Relaxed point defects in Hg3ZnTe4 (I-42m)

Each is one defect in a periodic cell, named by the atoms that it adds and removes. Nearby atoms may have rearranged, and its site needn't be the most stable one. Unless it was free, the lattice is the bulk crystal's, which may come from another functional.

One Te vacancy (Hg18Te23Zn6, charge +2), relaxed in r2SCAN+rVV10:
47
Lattice="3.2065 -9.6195 -6.4036 3.2065 9.6195 -6.4036 9.6195 -3.2065 6.4036" pbc="T T T"
Hg 6.452 -3.269 -9.596
Te 7.929 -4.951 -7.952
Te 4.889 -1.531 -8.011
Te 11.249 -1.528 -7.879
Te 4.907 4.841 -7.893
Zn 6.385 -6.432 -6.412
Hg 9.57 -3.311 -6.433
Zn 6.02 -0.381 -6.022
Te 7.99 -7.87 -4.901
Te 11.311 -4.876 -4.87
Te 4.961 -4.825 -4.903
Te 14.298 -1.596 -4.931
Te 7.991 -1.541 -4.867
Te 4.875 1.583 -4.864
Te 7.889 4.894 -4.853
Te 4.83 7.896 -4.94
Te 11.338 1.477 -4.842
Hg 6.791 -9.96 -3.606
Hg 2.86 -6.037 -3.63
Hg 9.698 -6.432 -3.179
Hg 12.752 -3.172 -3.169
Hg 3.177 0.021 -3.226
Hg 9.576 0.055 -3.167
Hg 9.591 6.428 -3.168
Hg 6.401 -3.14 -3.149
Hg 6.472 3.148 -3.146
Hg 12.854 3.204 -3.147
Te 8.18 -4.666 -1.586
Te 1.685 1.71 -1.558
Te 11.169 -8.122 -1.535
Te 11.094 -1.675 -1.529
Te 4.713 -1.639 -1.531
Te 8.135 1.702 -1.465
Te 11.125 4.72 -1.544
Zn 9.631 -9.609 -0.039
Hg 12.812 -6.392 -0.048
Zn 3.23 -3.194 -0.041
Hg 6.442 -0.014 -0.018
Hg 12.741 -0.02 -0.033
Zn 9.641 -3.195 0.053
Zn 9.654 3.235 0.057
Hg 6.816 -6.026 0.384
Te 11.147 -4.754 1.542
Te 8.073 -1.707 1.544
Te 11.155 1.684 1.541
Hg 9.608 -0.007 3.153
Hg 9.628 -3.184 6.277

One Te vacancy (Hg18Te23Zn6, charge -2), relaxed in r2SCAN+rVV10:
47
Lattice="3.2065 -9.6195 -6.4036 3.2065 9.6195 -6.4036 9.6195 -3.2065 6.4036" pbc="T T T"
Hg 6.491 -3.102 -9.617
Hg 7.105 2.581 -9.465
Te 11.113 -1.236 -8.144
Te 5.174 4.66 -8.111
Te 8.01 -4.82 -7.956
Te 5.01 -1.372 -7.902
Hg 8.179 1.843 -6.559
Hg 9.733 -3.062 -6.519
Hg 3.312 3.295 -6.491
Zn 6.511 -6.307 -6.358
Hg 15.898 -3.236 -6.399
Hg 3.273 -3.145 -6.409
Zn 6.426 6.328 -6.419
Zn 6.366 -0.042 -6.044
Te 8.092 4.801 -5.086
Te 11.216 1.628 -5.048
Te 8.016 -7.875 -4.865
Te 11.352 -4.803 -4.899
Te 14.399 -1.378 -4.893
Te 4.945 7.98 -4.946
Te 4.918 -4.858 -4.845
Te 8.003 -1.599 -4.733
Te 4.82 1.592 -4.71
Hg 6.559 3.366 -3.261
Hg 9.427 6.489 -3.262
Hg 5.846 -9.005 -3.248
Hg 9.572 -6.19 -3.156
Hg 12.903 -3.081 -3.248
Hg 9.809 0.055 -3.242
Hg 12.9 2.956 -3.247
Hg 6.542 -3.369 -3.057
Hg 3.133 0.007 -3.069
Te 11.149 4.722 -1.679
Te 11.159 -8.014 -1.552
Te 8.16 1.712 -1.56
Te 4.76 -1.7 -1.518
Te 11.176 -1.686 -1.472
Te 1.676 1.759 -1.431
Te 7.978 -4.921 -1.264
Zn 9.555 -9.589 -0.043
Zn 9.583 -3.261 -0.024
Hg 6.456 0.023 -0.032
Zn 9.67 3.268 -0.026
Te 11.212 1.742 1.513
Te 11.149 -4.729 1.575
Te 8.132 -1.665 1.551
Hg 9.657 0.057 3.213

One Te vacancy (Hg18Te23Zn6, charge -1, atomic moments summing to 0.6 μB), relaxed in r2SCAN+rVV10:
47
Lattice="3.2065 -9.6195 -6.4036 3.2065 9.6195 -6.4036 9.6195 -3.2065 6.4036" pbc="T T T"
Hg 6.482 -3.112 -9.633
Hg 7.101 2.653 -9.463
Te 11.157 -1.295 -8.117
Te 5.137 4.713 -8.114
Te 7.992 -4.817 -7.941
Te 4.979 -1.429 -7.89
Hg 8.252 1.864 -6.762
Hg 9.718 -3.082 -6.493
Hg 3.319 3.299 -6.498
Zn 6.492 -6.333 -6.373
Hg 3.218 -3.181 -6.396
Hg 15.938 -3.224 -6.403
Zn 12.77 0.024 -6.42
Zn 6.426 6.338 -6.409
Zn 6.34 -0.065 -6.089
Te 11.176 1.617 -5.067
Te 8.057 4.753 -5.096
Te 11.352 -4.801 -4.879
Te 4.963 8.017 -4.894
Te 8.014 -7.849 -4.845
Te 4.936 -4.871 -4.835
Te 8.018 -1.541 -4.755
Te 14.436 -1.398 -4.837
Te 4.866 1.604 -4.751
Hg 12.851 3.007 -3.261
Hg 9.461 6.432 -3.296
Hg 5.98 -9.049 -3.183
Hg 12.897 -3.092 -3.216
Hg 9.802 0.084 -3.194
Hg 6.546 3.365 -3.214
Hg 9.594 -6.177 -3.121
Hg 6.539 -3.31 -3.081
Hg 3.143 -0.001 -3.123
Te 11.149 -8.046 -1.554
Te 11.147 4.731 -1.641
Te 4.744 -1.687 -1.528
Te 11.172 -1.676 -1.469
Te 1.692 1.744 -1.467
Te 8.136 1.715 -1.518
Te 7.949 -4.894 -1.286
Zn 9.561 -3.248 -0.04
Hg 6.436 0.001 -0.02
Zn 9.665 3.265 -0.001
Te 11.216 1.73 1.511
Te 11.129 -4.722 1.551
Te 8.123 -1.668 1.551
Hg 9.664 0.05 3.2

One Te vacancy (Hg18Te23Zn6, charge -3, atomic moments summing to 0.6 μB), relaxed in r2SCAN+rVV10:
47
Lattice="3.2065 -9.6195 -6.4036 3.2065 9.6195 -6.4036 9.6195 -3.2065 6.4036" pbc="T T T"
Hg 6.536 -3.067 -9.669
Hg 6.961 2.543 -9.232
Te 11.188 -1.337 -8.153
Te 5.074 4.742 -8.067
Te 7.992 -4.816 -7.967
Te 5.051 -1.325 -7.932
Hg 8.395 1.694 -6.571
Hg 9.716 -3.063 -6.504
Hg 3.264 3.317 -6.459
Zn 6.488 -6.306 -6.366
Hg 15.92 -3.247 -6.376
Hg 3.368 -3.131 -6.423
Zn 6.361 6.354 -6.385
Zn 6.405 0.062 -6.11
Te 11.225 1.624 -5.08
Te 8.072 4.779 -5.132
Te 8.009 -7.883 -4.9
Te 11.345 -4.801 -4.891
Te 14.41 -1.368 -4.915
Te 5.005 8.063 -4.905
Te 4.857 -4.926 -4.83
Te 7.962 -1.595 -4.745
Te 4.814 1.61 -4.723
Hg 12.915 -3.052 -3.267
Hg 9.799 0.049 -3.283
Hg 12.873 3.004 -3.252
Hg 6.561 3.375 -3.271
Hg 9.438 6.414 -3.295
Hg 9.573 -6.24 -3.175
Hg 6.512 -3.414 -3.115
Hg 3.148 -0.013 -3.086
Hg 5.938 -8.908 -2.977
Te 8.167 1.707 -1.585
Te 11.142 4.73 -1.645
Te 11.167 -8.006 -1.535
Te 4.753 -1.731 -1.529
Te 11.168 -1.673 -1.489
Te 1.676 1.746 -1.455
Te 7.985 -4.919 -1.295
Zn 9.563 -9.629 -0.065
Hg 6.425 0.036 -0.06
Zn 9.578 -3.257 -0.038
Zn 9.642 3.267 -0.029
Te 11.164 -4.729 1.532
Te 8.118 -1.667 1.527
Te 11.177 1.765 1.543
Hg 9.627 0.041 3.218

One Zn vacancy (Hg18Te24Zn5, charge -2), relaxed in r2SCAN+rVV10:
47
Lattice="3.2065 -9.6195 -6.4036 3.2065 9.6195 -6.4036 9.6195 -3.2065 6.4036" pbc="T T T"
Hg 6.398 -0.008 -12.772
Hg 6.295 -3.119 -9.517
Hg 9.524 0.126 -9.531
Te 7.935 -4.883 -7.934
Te 11.284 -1.508 -7.931
Te 4.911 4.863 -7.932
Te 5.046 -1.382 -7.759
Te 7.785 1.39 -7.784
Zn 6.402 -6.38 -6.378
Zn 12.813 -0.011 -6.368
Zn 6.414 6.41 -6.391
Hg 9.542 -3.143 -6.306
Hg 3.285 3.145 -6.291
Te 7.814 -1.392 -5.014
Te 5.027 1.383 -5.028
Te 7.932 -7.953 -4.882
Te 4.878 -4.856 -4.87
Te 11.322 -4.877 -4.877
Te 11.271 1.527 -4.88
Te 7.922 4.855 -4.872
Te 14.347 -1.516 -4.823
Te 4.899 7.926 -4.839
Hg 6.538 -3.132 -3.286
Hg 9.588 -0.168 -3.276
Hg 3.276 0.132 -3.287
Hg 6.26 3.126 -3.265
Hg 9.611 -6.398 -3.222
Hg 12.845 3.168 -3.207
Hg 9.573 6.418 -3.211
Hg 3.356 -6.48 -3.146
Hg 12.915 -3.336 -3.107
Te 4.709 -1.703 -1.579
Te 8.121 1.681 -1.594
Te 11.132 -8.1 -1.522
Te 8.1 -4.714 -1.521
Te 11.172 -1.693 -1.513
Te 1.689 1.678 -1.514
Te 11.142 4.725 -1.541
Hg 6.333 -6.467 -0.16
Hg 12.884 -6.343 -0.159
Hg 6.404 0.001 -0.099
Zn 9.654 -3.214 0.032
Zn 9.605 3.191 -0.009
Te 11.172 -4.746 1.547
Te 8.086 -1.681 1.521
Te 11.157 1.698 1.534
Hg 9.625 0.004 3.2

One interstitial Te atom (Hg18Te25Zn6, charge -2), loosely relaxed in r2SCAN+rVV10:
49
Lattice="3.2065 -9.6195 -6.4036 3.2065 9.6195 -6.4036 9.6195 -3.2065 6.4036" pbc="T T T"
Hg 6.392 -3.319 -9.682
Hg 6.43 3.065 -9.648
Te 11.479 -1.326 -8.056
Te 4.978 -1.487 -7.952
Te 4.945 4.859 -7.953
Te 7.911 -4.786 -7.867
Te 7.939 1.5 -7.854
Hg 9.793 -2.923 -6.558
Zn 5.928 -5.957 -6.513
Zn 6.414 0.005 -6.296
Te 7.204 -7.734 -5.188
Te 11.176 -4.886 -4.96
Te 4.837 1.535 -4.857
Te 11.283 1.485 -4.862
Te 4.839 7.912 -4.916
Te 4.604 -4.604 -4.756
Te 14.31 -1.687 -4.814
Te 7.892 -1.611 -4.839
Te 7.839 4.838 -4.816
Hg 9.115 -6.397 -3.634
Te 10.436 -8.831 -3.451
Hg 6.355 -9.58 -3.258
Hg 12.745 -3.375 -3.214
Hg 9.504 -0.023 -3.199
Hg 12.773 3.128 -3.174
Hg 9.668 6.346 -3.214
Hg 6.449 -3.395 -3.078
Hg 6.327 3.159 -3.084
Hg 3.509 0.017 -2.887
Te 1.648 1.77 -1.703
Te 11.184 -1.702 -1.562
Te 8.271 -4.917 -1.53
Te 8.047 1.629 -1.491
Te 11.135 4.69 -1.47
Te 4.945 -1.712 -1.335
Te 11.898 -8.341 -0.884
Zn 9.967 -3.484 -0.071
Hg 0.053 0.076 -0.101
Hg 6.397 -6.363 0.033
Hg 12.668 -5.893 0.038
Zn 3.218 -3.197 -0.002
Hg 12.798 0.094 -0.024
Zn 9.548 3.18 0.021
Zn 9.811 -9.491 0.119
Hg 6.311 0.164 0.402
Te 7.966 -2.332 1.013
Te 11.033 1.607 1.547
Te 11.205 -4.6 1.894
Hg 9.635 -0.76 2.56

One interstitial Te atom (Hg18Te25Zn6, charge -1, atomic moments summing to 0.6 μB), relaxed in r2SCAN+rVV10:
49
Lattice="3.2065 -9.6195 -6.4036 3.2065 9.6195 -6.4036 9.6195 -3.2065 6.4036" pbc="T T T"
Hg 6.459 -3.282 -9.707
Hg 6.452 3.061 -9.686
Te 11.422 -1.33 -7.993
Te 4.996 4.888 -8.023
Te 7.958 -4.839 -7.95
Te 4.961 -1.609 -7.907
Te 7.904 1.473 -7.856
Zn 6.07 -6.115 -6.624
Hg 9.648 -2.926 -6.59
Hg 3.316 3.229 -6.538
Hg 9.549 3.21 -6.364
Zn 6.37 -0.016 -6.32
Hg 3.222 -2.853 -6.12
Zn 12.899 0.014 -6.132
Te 7.383 -7.811 -5.161
Te 11.226 -4.787 -5.049
Te 4.812 1.494 -4.856
Te 4.853 7.97 -4.949
Te 4.838 -4.785 -4.761
Te 7.861 -1.6 -4.831
Te 11.208 1.489 -4.801
Te 7.88 4.892 -4.843
Te 14.262 -1.733 -4.698
Hg 9.253 -6.263 -3.741
Hg 6.366 -9.58 -3.23
Te 10.508 -8.701 -3.249
Hg 9.475 -0.031 -3.164
Hg 6.393 3.134 -3.203
Hg 12.779 3.137 -3.188
Hg 12.699 -3.486 -3.064
Hg 9.622 6.402 -3.145
Hg 6.461 -3.307 -3.006
Hg 3.31 0.039 -2.914
Te 1.518 1.802 -1.709
Te 8.198 -4.967 -1.565
Te 11.142 -1.708 -1.551
Te 8.023 1.646 -1.47
Te 11.145 4.711 -1.506
Te 4.859 -1.664 -1.398
Te 11.772 -8.459 -0.74
Zn 9.798 -3.459 -0.158
Hg 12.788 -12.706 -0.053
Zn 3.216 -3.176 -0.019
Zn 9.563 3.212 -0.031
Hg 6.359 0.143 0.397
Te 7.977 -2.172 1.148
Te 11.188 1.668 1.378
Te 11.104 -4.592 1.769
Hg 9.746 -0.483 2.434

One interstitial Hg atom (Hg19Te24Zn6, charge +2), relaxed in r2SCAN+rVV10:
49
Lattice="3.2065 -9.6195 -6.4036 3.2065 9.6195 -6.4036 9.6195 -3.2065 6.4036" pbc="T T T"
Hg 6.668 -3.024 -9.381
Te 4.903 4.947 -7.955
Te 7.985 -4.929 -7.854
Te 4.869 -1.534 -7.865
Te 11.265 -1.432 -7.932
Te 7.932 1.511 -7.944
Hg 3.301 3.21 -6.477
Zn 6.393 -6.44 -6.364
Hg 9.639 -3.127 -6.413
Zn 6.424 0.024 -6.403
Zn 12.827 0.01 -6.381
Zn 6.415 6.418 -6.372
Te 4.891 -4.896 -4.881
Te 11.262 -4.895 -4.902
Te 7.89 -1.538 -4.879
Te 14.396 -1.448 -4.869
Te 4.83 1.452 -4.882
Te 11.337 1.548 -4.871
Te 7.992 4.874 -4.935
Te 4.872 7.966 -4.926
Te 7.955 -7.902 -4.843
Hg 6.185 3.388 -3.453
Hg 13.089 -3.415 -3.445
Hg 6.373 -9.587 -3.273
Hg 9.62 -0.005 -3.334
Hg 3.247 -6.37 -3.153
Hg 9.611 -6.366 -3.169
Hg 6.415 -3.249 -3.216
Hg 3.192 -0.064 -3.151
Hg 9.371 6.218 -2.934
Te 11.219 -1.788 -1.647
Te 8.037 1.763 -1.621
Te 11.106 -8.091 -1.538
Te 8.096 -4.706 -1.521
Te 4.737 -1.737 -1.539
Te 1.719 1.671 -1.528
Te 11.179 4.698 -1.495
Hg 6.464 -6.477 -0.084
Hg 12.786 -12.753 -0.038
Hg 12.78 -6.472 0.009
Zn 9.615 -3.22 0.021
Hg 6.291 0.012 -0.027
Hg 9.629 -0.026 0.017
Zn 9.622 3.217 0.029
Te 11.165 -4.714 1.515
Te 7.992 -1.781 1.634
Te 11.241 1.773 1.639
Hg 9.639 -6.369 3.163
Hg 9.614 -0.008 3.304

One interstitial Hg atom (Hg19Te24Zn6, charge +1, atomic moments summing to 0.6 μB), relaxed in r2SCAN+rVV10:
49
Lattice="3.2065 -9.6195 -6.4036 3.2065 9.6195 -6.4036 9.6195 -3.2065 6.4036" pbc="T T T"
Hg 6.618 -3.063 -9.436
Te 4.893 4.932 -7.952
Te 7.979 -4.91 -7.869
Te 4.894 -1.522 -7.879
Te 11.259 -1.459 -7.898
Te 7.927 1.516 -7.93
Zn 6.408 -6.425 -6.38
Hg 9.632 -3.168 -6.379
Zn 6.409 0.027 -6.38
Zn 12.828 0.01 -6.379
Zn 6.411 6.421 -6.386
Te 4.885 -4.896 -4.89
Te 11.304 -4.923 -4.903
Te 7.895 -1.533 -4.867
Te 14.406 -1.473 -4.895
Te 4.82 1.493 -4.899
Te 11.33 1.55 -4.874
Te 7.961 4.885 -4.931
Te 4.905 7.976 -4.907
Te 7.956 -7.905 -4.849
Hg 13.032 -3.356 -3.387
Hg 6.244 3.336 -3.391
Hg 9.621 -0.001 -3.29
Hg 6.397 -9.585 -3.236
Hg 3.233 -6.381 -3.168
Hg 9.625 -6.365 -3.183
Hg 6.408 -3.246 -3.213
Hg 3.201 -0.046 -3.181
Hg 9.427 6.267 -2.992
Te 11.241 -1.828 -1.683
Te 7.998 1.799 -1.662
Te 11.115 -8.097 -1.537
Te 8.104 -4.702 -1.521
Te 4.733 -1.718 -1.544
Te 1.723 1.673 -1.534
Te 11.156 4.678 -1.487
Hg 6.446 -6.445 -0.062
Hg 12.858 0.002 -0.084
Hg 12.791 -6.443 -0.014
Zn 9.602 -3.181 0.031
Hg 6.333 0.017 -0.034
Hg 9.616 -0.026 0.008
Zn 9.636 3.151 0.038
Te 11.15 -4.71 1.511
Te 7.952 -1.807 1.673
Te 11.282 1.783 1.683
Hg 9.632 -6.366 3.176
Hg 9.616 -0.012 3.266
Hg 9.604 -3.173 6.347

One interstitial Zn atom (Hg18Te24Zn7, charge +2), relaxed in r2SCAN+rVV10:
49
Lattice="3.2065 -9.6195 -6.4036 3.2065 9.6195 -6.4036 9.6195 -3.2065 6.4036" pbc="T T T"
Hg 9.532 0.033 -9.658
Hg 6.543 -3.044 -9.426
Te 7.942 -4.895 -7.867
Te 4.825 -1.499 -7.864
Te 11.267 -1.408 -7.934
Te 7.899 1.521 -7.926
Te 4.914 4.965 -7.932
Hg 9.645 -3.13 -6.435
Hg 15.962 -3.133 -6.393
Zn 6.405 0.02 -6.378
Zn 12.816 0.037 -6.367
Hg 3.361 3.208 -6.446
Zn 6.385 -6.408 -6.344
Zn 6.428 6.428 -6.336
Te 4.886 -4.865 -4.862
Te 11.251 -4.865 -4.873
Te 7.895 -1.542 -4.878
Te 11.321 1.567 -4.856
Te 8.008 4.881 -4.911
Te 4.843 7.95 -4.903
Te 7.918 -7.893 -4.823
Te 14.352 -1.438 -4.837
Te 4.852 1.46 -4.824
Hg 6.204 3.413 -3.404
Hg 12.958 -3.301 -3.342
Hg 9.57 0.044 -3.34
Hg 3.233 -6.353 -3.162
Hg 9.596 -6.365 -3.171
Hg 6.421 -3.225 -3.19
Hg 3.15 -0.034 -3.127
Hg 9.411 6.297 -2.976
Te 11.099 -8.071 -1.524
Te 8.099 -4.693 -1.507
Te 4.713 -1.724 -1.535
Te 11.119 -1.643 -1.523
Te 1.695 1.686 -1.482
Te 8.082 1.707 -1.504
Te 11.159 4.731 -1.493
Hg 6.456 -6.471 -0.093
Hg 12.775 -6.454 0.025
Zn 9.618 -3.217 0.047
Hg 6.232 0.029 -0.021
Zn 9.584 0.026 0.02
Zn 9.625 3.255 0.062
Te 11.148 -4.714 1.543
Te 8.058 -1.661 1.553
Te 11.166 1.676 1.564
Hg 9.617 -6.364 3.201
Hg 9.602 -0.006 3.333

Te in place of one Hg atom (Hg17Te25Zn6, charge +1, atomic moments summing to 0.6 μB), relaxed in r2SCAN+rVV10:
48
Lattice="3.2065 -9.6195 -6.4036 3.2065 9.6195 -6.4036 9.6195 -3.2065 6.4036" pbc="T T T"
Hg 6.301 -3.263 -9.583
Te 7.95 -4.879 -7.953
Te 4.891 -1.489 -7.954
Te 11.328 -1.519 -7.978
Te 7.902 1.5 -7.993
Te 4.868 4.882 -7.933
Hg 9.634 -3.172 -6.461
Hg 3.237 -3.18 -6.418
Zn 6.419 0.009 -6.398
Hg 9.582 3.16 -6.44
Zn 6.485 -6.348 -6.346
Te 3.563 -9.279 -6.073
Te 7.941 -7.943 -4.859
Te 4.893 -4.873 -4.874
Te 11.273 -4.909 -4.919
Te 7.934 -1.535 -4.907
Te 4.878 1.504 -4.878
Te 11.273 1.545 -4.861
Te 14.144 -1.353 -4.831
Te 7.962 4.82 -4.847
Te 5.046 7.696 -4.813
Hg 3.259 -0.14 -3.273
Hg 6.411 -9.634 -3.216
Hg 3.192 -6.369 -3.214
Hg 9.591 -6.364 -3.206
Hg 12.752 -3.272 -3.214
Hg 6.446 -3.203 -3.209
Hg 9.592 -0.016 -3.231
Hg 6.4 3.16 -3.189
Hg 12.78 3.227 -3.166
Hg 9.646 6.336 -3.172
Te 11.113 -1.704 -1.553
Te 1.816 1.819 -1.641
Te 11.13 -8.037 -1.524
Te 8.077 -4.732 -1.513
Te 4.754 -1.711 -1.519
Te 8.105 1.659 -1.528
Te 11.147 4.717 -1.442
Zn 9.512 -9.516 -0.085
Zn 3.308 -3.34 -0.057
Hg 12.818 -0.055 -0.051
Zn 9.614 -3.214 0.003
Hg 6.412 0.006 0.002
Zn 9.609 3.163 0.03
Te 11.107 -4.764 1.522
Te 8.063 -1.737 1.527
Te 11.132 1.613 1.519
Hg 9.449 0.044 3.146

Te in place of one Zn atom (Hg18Te25Zn5, charge +2), relaxed in r2SCAN+rVV10:
48
Lattice="3.2065 -9.6195 -6.4036 3.2065 9.6195 -6.4036 9.6195 -3.2065 6.4036" pbc="T T T"
Hg 6.53 -3.281 -9.714
Te 4.777 -1.656 -8.092
Te 8.096 1.708 -8.131
Te 7.902 -4.908 -7.912
Te 11.331 -1.532 -7.931
Te 4.896 4.927 -7.93
Hg 9.699 -3.292 -6.522
Zn 6.412 -6.449 -6.376
Te 6.442 0.017 -6.351
Zn 12.827 -0.004 -6.392
Zn 6.416 6.414 -6.378
Te 7.962 -7.939 -4.887
Te 4.906 -4.889 -4.899
Te 11.297 -4.93 -4.879
Te 14.362 -1.537 -4.909
Te 11.327 1.514 -4.87
Te 7.936 4.9 -4.867
Te 4.891 7.964 -4.912
Te 8.109 -1.768 -4.66
Te 4.694 1.71 -4.697
Hg 6.517 -9.714 -3.275
Hg 3.086 -6.309 -3.297
Hg 12.74 -3.126 -3.311
Hg 9.617 -6.429 -3.207
Hg 12.808 3.224 -3.194
Hg 6.28 -3.313 -3.065
Hg 3.093 -0.089 -3.111
Hg 9.709 0.052 -3.145
Hg 6.503 3.27 -3.114
Te 11.117 -8.123 -1.549
Te 8.14 -4.733 -1.525
Te 4.719 -1.668 -1.487
Te 11.156 -1.719 -1.508
Te 1.668 1.711 -1.519
Te 8.116 1.666 -1.513
Te 11.12 4.714 -1.536
Hg 12.726 0.111 -0.127
Hg 12.742 -6.489 0.043
Zn 9.611 -3.205 0.029
Hg 6.437 -0.001 0.001
Zn 9.623 3.204 0.011
Hg 6.489 -6.345 0.078
Te 11.134 -4.743 1.524
Te 8.101 -1.688 1.527
Te 11.108 1.683 1.549
Hg 6.435 -3.208 3.186
Hg 9.594 -0.015 3.199
Hg 9.598 -3.217 6.325

Te in place of one Zn atom (Hg18Te25Zn5, charge +1, atomic moments summing to 0.6 μB), loosely relaxed in r2SCAN+rVV10:
48
Lattice="3.2065 -9.6195 -6.4036 3.2065 9.6195 -6.4036 9.6195 -3.2065 6.4036" pbc="T T T"
Hg 6.336 -3.162 -9.597
Te 8.147 1.772 -8.251
Te 11.321 -1.542 -7.951
Te 7.859 -4.872 -7.921
Te 4.913 -1.488 -7.879
Te 4.88 4.934 -7.932
Hg 9.753 -3.373 -6.542
Zn 6.416 -6.446 -6.377
Zn 12.796 -0.018 -6.378
Zn 6.426 6.397 -6.366
Te 6.906 0.437 -5.987
Te 7.976 -7.967 -4.922
Te 11.33 -4.97 -4.866
Te 4.853 -4.91 -4.928
Te 14.286 -1.593 -4.897
Te 11.276 1.495 -4.873
Te 7.936 4.847 -4.88
Te 4.843 7.895 -4.9
Te 8.149 -1.892 -4.68
Te 4.597 1.734 -4.7
Hg 6.497 -9.754 -3.333
Hg 2.997 -6.31 -3.349
Hg 9.594 -6.451 -3.212
Hg 12.826 -3.292 -3.189
Hg 9.666 -0.054 -3.177
Hg 12.772 3.213 -3.211
Hg 6.235 -3.347 -3.096
Hg 3.069 -0.109 -3.133
Hg 6.381 3.273 -3.143
Te 8.119 1.684 -1.598
Te 11.097 -8.131 -1.527
Te 8.186 -4.675 -1.547
Te 4.714 -1.674 -1.488
Te 11.186 -1.722 -1.513
Te 1.657 1.696 -1.514
Te 11.114 4.718 -1.535
Hg 12.808 -6.426 -0.102
Hg 6.487 0.01 -0.061
Hg 12.689 0.142 -0.122
Hg 6.535 -6.325 -0.015
Zn 9.622 3.167 -0.011
Zn 9.66 -3.179 0.05
Te 11.128 -4.79 1.509
Te 8.09 -1.694 1.52
Te 11.091 1.686 1.57
Hg 6.413 -3.23 3.165
Hg 9.569 -0.022 3.214
Hg 9.601 -3.215 6.355

Hg in place of one Te atom (Hg19Te23Zn6, charge -2), relaxed in r2SCAN+rVV10:
48
Lattice="3.2065 -9.6195 -6.4036 3.2065 9.6195 -6.4036 9.6195 -3.2065 6.4036" pbc="T T T"
Hg 6.541 -3.119 -9.68
Te 11.056 -1.248 -8.183
Te 8.022 -4.873 -8.016
Te 4.861 -1.596 -7.912
Te 5.186 4.707 -7.945
Hg 7.042 1.458 -7.6
Hg 9.67 2.441 -7.083
Hg 9.734 -3.112 -6.589
Zn 12.717 -0.12 -6.498
Zn 6.551 -6.352 -6.408
Hg 3.333 3.184 -6.444
Hg 3.224 9.334 -6.326
Zn 6.467 6.307 -6.217
Zn 6.067 -0.21 -6.006
Te 5.01 -4.719 -4.963
Te 14.294 -1.629 -5.038
Te 8.201 4.716 -5.048
Te 8.09 -7.903 -4.943
Te 11.373 -4.797 -4.933
Te 11.432 1.497 -4.87
Te 7.973 -1.565 -4.836
Te 5.126 8.046 -4.748
Te 4.713 1.488 -4.583
Hg 3.399 -6.591 -3.603
Hg 5.715 -8.263 -3.393
Hg 9.63 -6.226 -3.252
Hg 9.69 0.054 -3.255
Hg 6.569 3.28 -3.332
Hg 9.35 6.455 -3.162
Hg 6.548 -3.23 -3.058
Hg 12.874 -3.151 -3.14
Hg 12.951 3.003 -3.073
Hg 3.027 -0.02 -2.907
Te 11.055 -8.116 -1.592
Te 11.146 4.692 -1.638
Te 4.725 -1.751 -1.452
Te 11.162 -1.662 -1.48
Te 8.142 1.686 -1.523
Te 8.177 -4.745 -1.381
Te 1.584 1.762 -1.332
Hg 12.695 -6.444 -0.074
Hg 6.521 -0.101 -0.044
Zn 9.685 3.22 -0.003
Zn 9.69 -3.198 0.102
Te 11.233 1.702 1.518
Te 11.166 -4.773 1.642
Te 8.126 -1.724 1.63
Hg 9.671 0.049 3.206

Hg in place of one Te atom (Hg19Te23Zn6, charge -4), loosely relaxed in r2SCAN+rVV10:
48
Lattice="3.2065 -9.6195 -6.4036 3.2065 9.6195 -6.4036 9.6195 -3.2065 6.4036" pbc="T T T"
Hg 6.311 -0.112 -12.596
Hg 6.531 -3.109 -9.688
Te 8.052 -4.911 -8.085
Te 11.048 -1.4 -8.111
Te 4.777 -1.685 -7.906
Hg 6.718 1.409 -7.934
Te 5.12 4.91 -7.862
Hg 9.05 2.598 -6.711
Zn 6.555 -6.36 -6.478
Hg 9.685 -3.206 -6.492
Zn 12.651 -0.172 -6.487
Hg 3.396 3.21 -6.491
Zn 6.308 6.519 -6.17
Zn 6.211 -0.23 -6.146
Te 5.164 -4.518 -5.188
Te 8.038 -7.982 -5.043
Te 11.397 1.625 -4.991
Te 8.09 4.97 -4.986
Te 11.402 -4.835 -4.884
Te 14.351 -1.362 -4.939
Te 7.974 -1.604 -4.783
Te 4.772 1.44 -4.662
Te 5.029 8.215 -4.661
Hg 4.028 -6.432 -3.464
Hg 9.504 -6.273 -3.36
Hg 9.876 -0.024 -3.385
Hg 6.592 3.259 -3.411
Hg 13.054 -3.102 -3.217
Hg 12.905 2.993 -3.08
Hg 9.486 6.482 -3.096
Hg 6.547 -3.315 -2.949
Hg 3.095 -0.035 -2.927
Hg 6.164 -8.597 -2.769
Te 10.947 -8.237 -1.709
Te 8.317 1.724 -1.704
Te 11.194 4.739 -1.565
Te 11.22 -1.703 -1.512
Te 4.772 -1.705 -1.405
Te 1.582 1.744 -1.375
Te 8.139 -4.917 -1.325
Hg 12.503 -6.516 -0.188
Hg 6.636 0.095 -0.14
Zn 9.69 -3.263 0.011
Zn 9.694 3.226 -0.018
Te 8.131 -1.729 1.515
Te 11.231 1.685 1.5
Te 11.165 -4.768 1.624
Hg 9.677 -0.002 3.149
